Relaxed structures from a DFT study of AlMe3 adsorbed on α-cristobalite SiO2(101) with 4.9 Cl per nm²

They can include metastable forms and reference structures, such as a clean host or a free molecule. Learned potentials proposed many of the starting structures, and made any amorphous part.

A slab (AlC3Cl8H17O56Si32), relaxed in r2SCAN+rVV10 with the first 40 atoms held:
117
Lattice="12.8567 0 0 -2.0524 12.6918 0 0 0 30" pbc="T T F"
H 7.08 2.814 5
H 3.353 5.987 5
H -0.375 9.16 5
H 8.755 12.333 5
H 1.73 0.184 5.474
H 10.859 3.357 5.474
H 7.132 6.53 5.474
H 3.405 9.703 5.474
O 5.86 1.102 6.332
O 2.133 4.275 6.332
O 11.262 7.448 6.332
O 7.535 10.621 6.332
Si 6.589 2.542 6.355
Si 2.862 5.715 6.355
Si -0.866 8.888 6.355
Si 8.264 12.061 6.355
Si 2.254 0.294 6.843
O 9.267 0.518 6.773
Si 11.383 3.467 6.843
O 5.539 3.691 6.773
Si 7.656 6.64 6.843
O 1.812 6.864 6.773
Si 3.929 9.813 6.843
O 10.941 10.037 6.773
O 0 2.816 6.898
O 9.129 5.989 6.898
O 5.402 9.162 6.898
O 1.675 12.335 6.898
Si 5.232 0.017 7.345
O 2.383 1.84 7.29
Si 1.505 3.19 7.345
O 11.512 5.013 7.29
Si 10.634 6.363 7.345
O 7.785 8.186 7.29
Si 6.907 9.536 7.345
O 4.058 11.358 7.29
O 7.806 2.577 7.414
O 4.078 5.75 7.414
O 0.351 8.923 7.414
O 9.48 12.096 7.414
Si 9.103 1.718 7.842
Si 5.376 4.892 7.844
Si 1.65 8.065 7.843
Si 10.777 11.238 7.841
O 10.407 2.674 7.866
O 6.68 5.847 7.866
O 2.954 9.019 7.865
O -0.775 12.191 7.865
O 5.278 0.648 8.829
O 1.535 3.813 8.839
O 10.665 6.986 8.838
O 6.939 10.173 8.833
O 8.9 1.109 9.32
O 5.171 4.303 9.331
O 1.463 7.459 9.327
O 10.567 10.629 9.318
Si 4.765 0.368 10.332
O 5.733 8.425 10.327
Si 6.445 9.881 10.34
O 1.985 11.619 10.343
O 0.306 2.109 10.384
Si 1.045 3.544 10.354
O 9.453 5.268 10.383
Si 10.173 6.712 10.35
O 11.039 0.601 10.79
Si 9.561 1.253 10.787
O 3.715 1.516 10.75
O 7.314 3.788 10.787
Si 5.831 4.424 10.801
O 0.007 4.698 10.796
O 3.582 6.969 10.843
Si 2.103 7.624 10.801
O 9.123 7.855 10.791
O -0.146 10.122 10.769
Si -1.62 10.781 10.78
O 5.384 11.004 10.808
O 9.701 2.805 11.209
O 2.251 9.177 11.209
O -1.472 12.335 11.191
Si 12.523 0.962 11.316
Si 8.799 4.133 11.319
O 5.961 5.976 11.25
Si 5.083 7.318 11.296
Si 1.333 10.498 11.299
O 6.011 0.419 11.358
O 2.296 3.596 11.372
O 11.421 6.78 11.37
O 7.687 9.934 11.368
O 8.613 0.47 11.826
Si 3.568 2.714 11.831
O 4.9 3.621 11.834
Si -0.157 5.918 11.845
O 1.154 6.854 11.844
Si 8.976 9.081 11.837
O 10.291 10.011 11.83
Si 5.234 12.248 11.836
Cl 12.45 1.573 13.241
Cl 8.722 4.755 13.241
Cl 5.124 8.111 13.182
Cl 1.243 11.153 13.203
H 2.968 5.42 13.494
Cl 3.298 1.945 13.669
Cl -0.428 5.249 13.724
Cl 8.718 8.415 13.72
Cl 4.951 11.614 13.728
H 4.403 4.814 14.339
H 1.562 8.253 14.383
C 3.45 5.332 14.474
H 2.81 4.667 15.063
Al 3.655 7.074 15.337
C 2.147 8.318 15.304
H 2.441 9.362 15.44
H 1.456 8.081 16.122
H 6.071 6.85 16.225
C 5.187 7.43 16.503
H 5.472 8.486 16.507
H 4.956 7.173 17.543

A slab (AlC3Cl8H17O56Si32), relaxed in r2SCAN+rVV10 with the first 40 atoms held:
117
Lattice="12.8567 0 0 -2.0524 12.6918 0 0 0 30" pbc="T T F"
H 7.08 2.814 5
H 3.353 5.987 5
H -0.375 9.16 5
H 8.755 12.333 5
H 1.73 0.184 5.474
H 10.859 3.357 5.474
H 7.132 6.53 5.474
H 3.405 9.703 5.474
O 5.86 1.102 6.332
O 2.133 4.275 6.332
O 11.262 7.448 6.332
O 7.535 10.621 6.332
Si 6.589 2.542 6.355
Si 2.862 5.715 6.355
Si -0.866 8.888 6.355
Si 8.264 12.061 6.355
Si 2.254 0.294 6.843
O 9.267 0.518 6.773
Si 11.383 3.467 6.843
O 5.539 3.691 6.773
Si 7.656 6.64 6.843
O 1.812 6.864 6.773
Si 3.929 9.813 6.843
O 10.941 10.037 6.773
O 0 2.816 6.898
O 9.129 5.989 6.898
O 5.402 9.162 6.898
O 1.675 12.335 6.898
Si 5.232 0.017 7.345
O 2.383 1.84 7.29
Si 1.505 3.19 7.345
O 11.512 5.013 7.29
Si 10.634 6.363 7.345
O 7.785 8.186 7.29
Si 6.907 9.536 7.345
O 4.058 11.358 7.29
O 7.806 2.577 7.414
O 4.078 5.75 7.414
O 0.351 8.923 7.414
O 9.48 12.096 7.414
Si 9.104 1.719 7.845
Si 5.375 4.891 7.842
Si 1.648 8.064 7.842
Si 10.778 11.237 7.844
O 10.408 2.673 7.866
O 6.679 5.847 7.865
O 2.952 9.02 7.865
O -0.774 12.192 7.865
O 5.262 0.641 8.838
O 1.538 3.821 8.835
O 10.678 7.002 8.828
O 6.943 10.158 8.838
O 8.908 1.124 9.332
O 5.17 4.282 9.32
O 1.446 7.457 9.321
O 10.575 10.639 9.326
Si 4.759 0.377 10.347
Si 1.043 3.547 10.346
O 9.445 5.274 10.328
Si 10.167 6.719 10.332
Si 6.445 9.885 10.347
O 0.327 2.1 10.365
O 5.702 8.454 10.379
O 1.984 11.628 10.386
O 11.044 0.626 10.812
Si 9.57 1.281 10.8
O 3.72 1.526 10.788
O 7.314 3.783 10.781
Si 5.838 4.438 10.784
O -0.008 4.688 10.792
O 3.579 6.95 10.797
Si 2.104 7.609 10.788
O 9.118 7.867 10.761
O -0.147 10.129 10.799
Si -1.625 10.784 10.797
O 5.397 11.04 10.773
O 9.7 2.831 11.227
O 5.982 5.993 11.191
O 2.253 9.164 11.197
O -1.48 12.336 11.219
Si 12.535 0.978 11.324
Si 8.795 4.163 11.3
Si 5.065 7.309 11.316
Si 1.338 10.484 11.32
O 6.015 0.439 11.366
O 2.292 3.614 11.368
O 11.408 6.774 11.363
O 7.684 9.944 11.378
O 8.621 0.491 11.84
Si 3.571 2.751 11.837
O 4.894 3.67 11.836
Si -0.167 5.916 11.835
O 1.151 6.843 11.834
Si 8.969 9.074 11.831
O 10.285 10.003 11.836
Si 5.249 12.271 11.802
Cl 12.49 1.647 13.228
Cl 8.725 4.876 13.183
Cl 5.002 7.922 13.241
Cl 1.28 11.099 13.245
Cl 3.308 2.073 13.715
Cl -0.439 5.254 13.717
Cl 8.708 8.342 13.686
Cl 4.947 11.547 13.687
H 8.432 11.795 13.821
H 9.109 2.152 14.188
H 7.423 2.049 14.7
C 8.336 11.785 14.913
C 8.454 1.843 15.006
H 8.402 10.746 15.24
H 9.225 12.298 15.298
Al 6.702 12.674 15.525
H 8.661 2.521 15.843
H 5.572 10.781 16.877
C 5.641 11.87 16.962
H 4.622 12.264 17.016
H 6.102 12.07 17.936

A slab (AlC3Cl8H17O56Si32), relaxed in r2SCAN+rVV10 with the first 40 atoms held:
117
Lattice="12.8567 0 0 -2.0524 12.6918 0 0 0 30" pbc="T T F"
H 7.08 2.814 5
H 3.353 5.987 5
H -0.375 9.16 5
H 8.755 12.333 5
H 1.73 0.184 5.474
H 10.859 3.357 5.474
H 7.132 6.53 5.474
H 3.405 9.703 5.474
O 5.86 1.102 6.332
O 2.133 4.275 6.332
O 11.262 7.448 6.332
O 7.535 10.621 6.332
Si 6.589 2.542 6.355
Si 2.862 5.715 6.355
Si -0.866 8.888 6.355
Si 8.264 12.061 6.355
Si 2.254 0.294 6.843
O 9.267 0.518 6.773
Si 11.383 3.467 6.843
O 5.539 3.691 6.773
Si 7.656 6.64 6.843
O 1.812 6.864 6.773
Si 3.929 9.813 6.843
O 10.941 10.037 6.773
O 0 2.816 6.898
O 9.129 5.989 6.898
O 5.402 9.162 6.898
O 1.675 12.335 6.898
Si 5.232 0.017 7.345
O 2.383 1.84 7.29
Si 1.505 3.19 7.345
O 11.512 5.013 7.29
Si 10.634 6.363 7.345
O 7.785 8.186 7.29
Si 6.907 9.536 7.345
O 4.058 11.358 7.29
O 7.806 2.577 7.414
O 4.078 5.75 7.414
O 0.351 8.923 7.414
O 9.48 12.096 7.414
Si 9.104 1.719 7.845
Si 5.375 4.891 7.842
Si 1.648 8.064 7.842
Si 10.778 11.237 7.844
O 10.408 2.674 7.866
O 6.679 5.847 7.865
O 2.953 9.02 7.865
O -0.774 12.191 7.865
O 5.26 0.642 8.837
O 1.538 3.825 8.833
O 10.673 6.999 8.83
O 6.946 10.158 8.838
O 8.911 1.121 9.332
O 5.173 4.282 9.32
O 1.446 7.458 9.321
O 10.574 10.64 9.327
Si 4.754 0.381 10.346
Si 1.037 3.55 10.343
O 9.437 5.283 10.344
Si 10.164 6.726 10.336
Si 6.443 9.89 10.345
O 0.316 2.105 10.351
O 5.697 8.461 10.383
O 1.978 11.632 10.388
O 11.041 0.624 10.824
Si 9.568 1.282 10.801
O 3.717 1.533 10.785
O 7.311 3.784 10.793
Si 5.836 4.441 10.785
O -0.012 4.693 10.789
O 3.578 6.953 10.799
Si 2.103 7.612 10.789
O 9.119 7.878 10.763
O -0.151 10.131 10.8
Si -1.627 10.79 10.797
O 5.396 11.051 10.761
O 9.7 2.833 11.221
O 5.982 5.998 11.187
O 2.25 9.168 11.197
O -1.478 12.343 11.214
Si 12.536 0.985 11.321
Si 8.794 4.163 11.309
Si 5.064 7.312 11.317
Si 1.334 10.486 11.321
O 6.008 0.444 11.366
O 2.282 3.612 11.37
O 11.407 6.78 11.364
O 7.679 9.952 11.38
O 8.612 0.498 11.84
Si 3.566 2.755 11.837
O 4.884 3.679 11.835
Si -0.168 5.92 11.834
O 1.15 6.846 11.834
Si 8.966 9.085 11.833
O 10.28 10.015 11.839
Si 5.243 12.275 11.797
Cl 12.512 1.67 13.219
Cl 8.733 4.846 13.205
Cl 5.002 7.918 13.245
Cl 1.273 11.099 13.247
Cl 3.312 2.073 13.714
Cl -0.44 5.259 13.717
Cl 8.702 8.353 13.689
Cl 4.929 11.526 13.672
H 8.362 11.999 13.768
H 8.504 2.066 14.161
C 8.295 11.9 14.857
H 8.438 10.846 15.102
C 8.167 1.77 15.158
H 7.087 1.942 15.206
H 9.155 12.441 15.264
Al 6.611 12.612 15.565
H 8.627 2.476 15.858
H 5.683 10.539 16.796
C 5.661 11.621 16.962
H 4.614 11.92 17.059
H 6.124 11.79 17.94

A slab (AlC3Cl8H17O56Si32), relaxed in r2SCAN+rVV10 with the first 40 atoms held:
117
Lattice="12.8567 0 0 -2.0524 12.6918 0 0 0 30" pbc="T T F"
H 7.08 2.814 5
H 3.353 5.987 5
H -0.375 9.16 5
H 8.755 12.333 5
H 1.73 0.184 5.474
H 10.859 3.357 5.474
H 7.132 6.53 5.474
H 3.405 9.703 5.474
O 5.86 1.102 6.332
O 2.133 4.275 6.332
O 11.262 7.448 6.332
O 7.535 10.621 6.332
Si 6.589 2.542 6.355
Si 2.862 5.715 6.355
Si -0.866 8.888 6.355
Si 8.264 12.061 6.355
Si 2.254 0.294 6.843
O 9.267 0.518 6.773
Si 11.383 3.467 6.843
O 5.539 3.691 6.773
Si 7.656 6.64 6.843
O 1.812 6.864 6.773
Si 3.929 9.813 6.843
O 10.941 10.037 6.773
O 0 2.816 6.898
O 9.129 5.989 6.898
O 5.402 9.162 6.898
O 1.675 12.335 6.898
Si 5.232 0.017 7.345
O 2.383 1.84 7.29
Si 1.505 3.19 7.345
O 11.512 5.013 7.29
Si 10.634 6.363 7.345
O 7.785 8.186 7.29
Si 6.907 9.536 7.345
O 4.058 11.358 7.29
O 7.806 2.577 7.414
O 4.078 5.75 7.414
O 0.351 8.923 7.414
O 9.48 12.096 7.414
Si 9.104 1.719 7.845
Si 5.376 4.891 7.845
Si 1.648 8.065 7.841
Si 10.778 11.237 7.842
O 10.408 2.673 7.866
O 6.679 5.848 7.865
O 2.953 9.02 7.865
O -0.774 12.192 7.865
O 5.262 0.642 8.838
O 1.536 3.825 8.831
O 10.664 7.005 8.831
O 6.947 10.158 8.835
O 8.908 1.125 9.333
O 5.186 4.28 9.324
O 1.446 7.459 9.321
O 10.576 10.632 9.322
Si 4.756 0.386 10.348
Si 1.037 3.558 10.342
O 9.44 5.281 10.333
Si 10.162 6.726 10.339
Si 6.444 9.895 10.342
O 0.315 2.115 10.367
O 5.702 8.465 10.393
O 1.979 11.638 10.391
O 5.396 11.057 10.746
O 11.043 0.625 10.814
Si 9.569 1.282 10.802
O 3.72 1.54 10.783
O 7.316 3.789 10.821
Si 5.839 4.441 10.796
O -0.011 4.704 10.781
O 3.58 6.956 10.794
Si 2.106 7.616 10.787
O 9.116 7.87 10.795
O -0.145 10.13 10.795
Si -1.619 10.79 10.788
O 9.703 2.832 11.226
O 5.984 6 11.189
O 2.257 9.172 11.193
O -1.47 12.345 11.193
Si 12.536 0.98 11.32
Si 8.806 4.168 11.315
Si 5.064 7.313 11.32
Si 1.338 10.488 11.321
O 6.01 0.447 11.37
O 2.287 3.629 11.359
O 11.408 6.782 11.365
O 7.685 9.965 11.369
O 8.615 0.494 11.841
Si 3.561 2.762 11.835
O 4.882 3.682 11.842
Si -0.164 5.925 11.832
O 1.152 6.855 11.834
Si 8.967 9.099 11.839
O 10.287 10.022 11.834
Si 5.244 12.274 11.792
Cl 12.5 1.615 13.234
Cl 8.795 4.883 13.201
Cl 1.272 11.097 13.248
Cl 4.994 7.904 13.252
Cl 4.943 11.473 13.649
Cl 3.258 2.076 13.702
H 7.436 2.234 13.715
Cl -0.422 5.25 13.711
Cl 8.688 8.45 13.723
H 10.06 0.142 14.295
H 5.986 2.022 14.698
C 7.077 2.076 14.737
C 9.761 0.084 15.345
H 7.325 2.99 15.287
Al 7.859 0.49 15.586
H 7.971 11.777 15.706
H 10.399 0.793 15.884
H 3.705 12.27 16.785
C 4.783 12.242 16.965
H 5.075 11.193 17.067
H 6.996 0.008 17.948

A slab (AlC3Cl8H17O56Si32), relaxed in r2SCAN+rVV10 with the first 40 atoms held:
117
Lattice="12.8567 0 0 -2.0524 12.6918 0 0 0 30" pbc="T T F"
H 7.08 2.814 5
H 3.353 5.987 5
H -0.375 9.16 5
H 8.755 12.333 5
H 1.73 0.184 5.474
H 10.859 3.357 5.474
H 7.132 6.53 5.474
H 3.405 9.703 5.474
O 5.86 1.102 6.332
O 2.133 4.275 6.332
O 11.262 7.448 6.332
O 7.535 10.621 6.332
Si 6.589 2.542 6.355
Si 2.862 5.715 6.355
Si -0.866 8.888 6.355
Si 8.264 12.061 6.355
Si 2.254 0.294 6.843
O 9.267 0.518 6.773
Si 11.383 3.467 6.843
O 5.539 3.691 6.773
Si 7.656 6.64 6.843
O 1.812 6.864 6.773
Si 3.929 9.813 6.843
O 10.941 10.037 6.773
O 0 2.816 6.898
O 9.129 5.989 6.898
O 5.402 9.162 6.898
O 1.675 12.335 6.898
Si 5.232 0.017 7.345
O 2.383 1.84 7.29
Si 1.505 3.19 7.345
O 11.512 5.013 7.29
Si 10.634 6.363 7.345
O 7.785 8.186 7.29
Si 6.907 9.536 7.345
O 4.058 11.358 7.29
O 7.806 2.577 7.414
O 4.078 5.75 7.414
O 0.351 8.923 7.414
O 9.48 12.096 7.414
Si 9.104 1.718 7.842
Si 5.376 4.892 7.842
Si 1.648 8.065 7.841
Si 10.777 11.237 7.843
O 10.407 2.674 7.866
O 6.68 5.847 7.865
O 2.952 9.019 7.866
O -0.775 12.193 7.865
O 5.263 0.641 8.837
O 1.534 3.816 8.837
O 10.676 6.997 8.832
O 6.943 10.167 8.834
O 8.903 1.114 9.323
O 5.178 4.289 9.324
O 1.447 7.457 9.321
O 10.577 10.63 9.322
Si 10.166 6.732 10.339
Si 6.446 9.902 10.346
Si 4.768 0.387 10.351
O 0.32 2.116 10.4
Si 1.045 3.557 10.353
O 9.452 5.283 10.359
O 5.697 8.469 10.363
O 1.975 11.646 10.396
O 11.045 0.614 10.79
Si 9.57 1.271 10.786
O 3.733 1.547 10.782
O 7.32 3.793 10.793
Si 5.845 4.451 10.788
O -0.001 4.707 10.789
O 3.581 6.954 10.798
Si 2.109 7.619 10.786
O 9.116 7.868 10.777
O -0.146 10.125 10.797
Si -1.625 10.778 10.793
O 5.401 11.056 10.777
O 9.717 2.826 11.195
O 5.991 6.009 11.189
O 2.26 9.176 11.186
O -1.471 12.336 11.198
Si 12.529 0.965 11.321
Si 8.809 4.15 11.303
Si 5.068 7.324 11.302
Si 1.338 10.49 11.318
O 6.019 0.447 11.37
O 2.298 3.631 11.368
O 11.41 6.79 11.371
O 7.678 9.947 11.38
O 8.622 0.506 11.838
Si 3.578 2.766 11.835
O 4.897 3.69 11.843
Si -0.16 5.933 11.831
O 1.155 6.862 11.839
O 10.284 10.014 11.84
Si 5.25 12.274 11.828
Si 8.96 9.072 11.866
Cl 8.747 4.786 13.224
Cl 5.01 7.95 13.227
Cl 1.273 11.086 13.25
Cl 12.451 1.57 13.25
H 7.881 7.765 13.62
C 8.735 8.446 13.577
Cl 3.302 2.081 13.709
Cl -0.433 5.263 13.715
Cl 4.983 11.593 13.709
H 9.636 7.917 13.896
H 8.562 9.298 14.241
H 6.36 9.514 15.871
Cl 6.687 5.982 15.954
H 10.178 6.387 16.029
Al 7.968 7.61 16.393
H 10.493 8.037 16.583
C 9.833 7.175 16.701
C 7.095 9.322 16.657
H 7.79 10.163 16.683
H 6.543 9.329 17.603
H 9.976 6.799 17.719

A slab (AlC3Cl8H17O56Si32), relaxed in r2SCAN+rVV10 with the first 40 atoms held:
117
Lattice="12.8567 0 0 -2.0524 12.6918 0 0 0 30" pbc="T T F"
H 7.08 2.814 5
H 3.353 5.987 5
H -0.375 9.16 5
H 8.755 12.333 5
H 1.73 0.184 5.474
H 10.859 3.357 5.474
H 7.132 6.53 5.474
H 3.405 9.703 5.474
O 5.86 1.102 6.332
O 2.133 4.275 6.332
O 11.262 7.448 6.332
O 7.535 10.621 6.332
Si 6.589 2.542 6.355
Si 2.862 5.715 6.355
Si -0.866 8.888 6.355
Si 8.264 12.061 6.355
Si 2.254 0.294 6.843
O 9.267 0.518 6.773
Si 11.383 3.467 6.843
O 5.539 3.691 6.773
Si 7.656 6.64 6.843
O 1.812 6.864 6.773
Si 3.929 9.813 6.843
O 10.941 10.037 6.773
O 0 2.816 6.898
O 9.129 5.989 6.898
O 5.402 9.162 6.898
O 1.675 12.335 6.898
Si 5.232 0.017 7.345
O 2.383 1.84 7.29
Si 1.505 3.19 7.345
O 11.512 5.013 7.29
Si 10.634 6.363 7.345
O 7.785 8.186 7.29
Si 6.907 9.536 7.345
O 4.058 11.358 7.29
O 7.806 2.577 7.414
O 4.078 5.75 7.414
O 0.351 8.923 7.414
O 9.48 12.096 7.414
Si 9.103 1.718 7.842
Si 5.376 4.892 7.841
Si 1.65 8.065 7.848
Si 10.777 11.237 7.84
O 10.407 2.674 7.866
O 6.68 5.847 7.867
O 2.956 9.018 7.864
O -0.776 12.193 7.865
O 5.274 0.641 8.832
O 1.535 3.813 8.839
O 10.664 6.986 8.838
O 6.944 10.173 8.834
O 8.902 1.111 9.322
O 5.17 4.3 9.327
O 1.475 7.464 9.334
O 10.555 10.629 9.314
Si 4.761 0.359 10.336
Si 10.172 6.714 10.35
O 5.727 8.438 10.333
Si 6.448 9.89 10.34
O 0.312 2.105 10.383
Si 1.041 3.545 10.352
O 9.445 5.272 10.381
O 1.989 11.618 10.388
O 3.718 1.522 10.747
O -0.141 10.113 10.747
O 11.042 0.602 10.79
Si 9.566 1.257 10.787
O 7.314 3.783 10.786
Si 5.834 4.425 10.794
O -0.003 4.691 10.794
Si 2.097 7.642 10.817
O 9.121 7.858 10.79
Si -1.607 10.769 10.766
O 5.392 11.019 10.802
O 3.578 6.973 10.871
O 9.706 2.81 11.208
O 5.968 5.979 11.235
O 2.247 9.181 11.24
O -1.467 12.327 11.184
Si 12.53 0.954 11.309
Si 8.798 4.134 11.316
Si 5.085 7.317 11.287
O 6.017 0.439 11.356
O 2.293 3.6 11.373
O 11.415 6.776 11.374
O 7.686 9.935 11.374
Si 1.316 10.51 11.377
O 8.619 0.479 11.831
Si 3.571 2.721 11.818
O 4.898 3.635 11.835
Si -0.16 5.914 11.844
O 1.152 6.841 11.842
Si 8.982 9.086 11.833
O 10.295 10.014 11.825
Si 5.237 12.262 11.827
C 1.13 11.087 13.099
H 0.519 11.991 13.128
Cl 12.469 1.556 13.24
Cl 8.716 4.755 13.24
Cl 5.182 8.098 13.192
H 3.022 5.415 13.452
H 2.086 11.302 13.578
Cl 3.312 1.955 13.667
Cl -0.433 5.234 13.72
Cl 8.736 8.421 13.721
H 0.634 10.317 13.69
Cl 4.945 11.615 13.718
H 4.402 4.768 14.358
C 3.473 5.336 14.446
H 2.784 4.738 15.05
Cl 2.099 8.412 15.109
Al 3.757 7.081 15.234
H 6.065 6.995 16.342
C 5.145 7.564 16.502
H 5.395 8.627 16.452
H 4.819 7.367 17.528
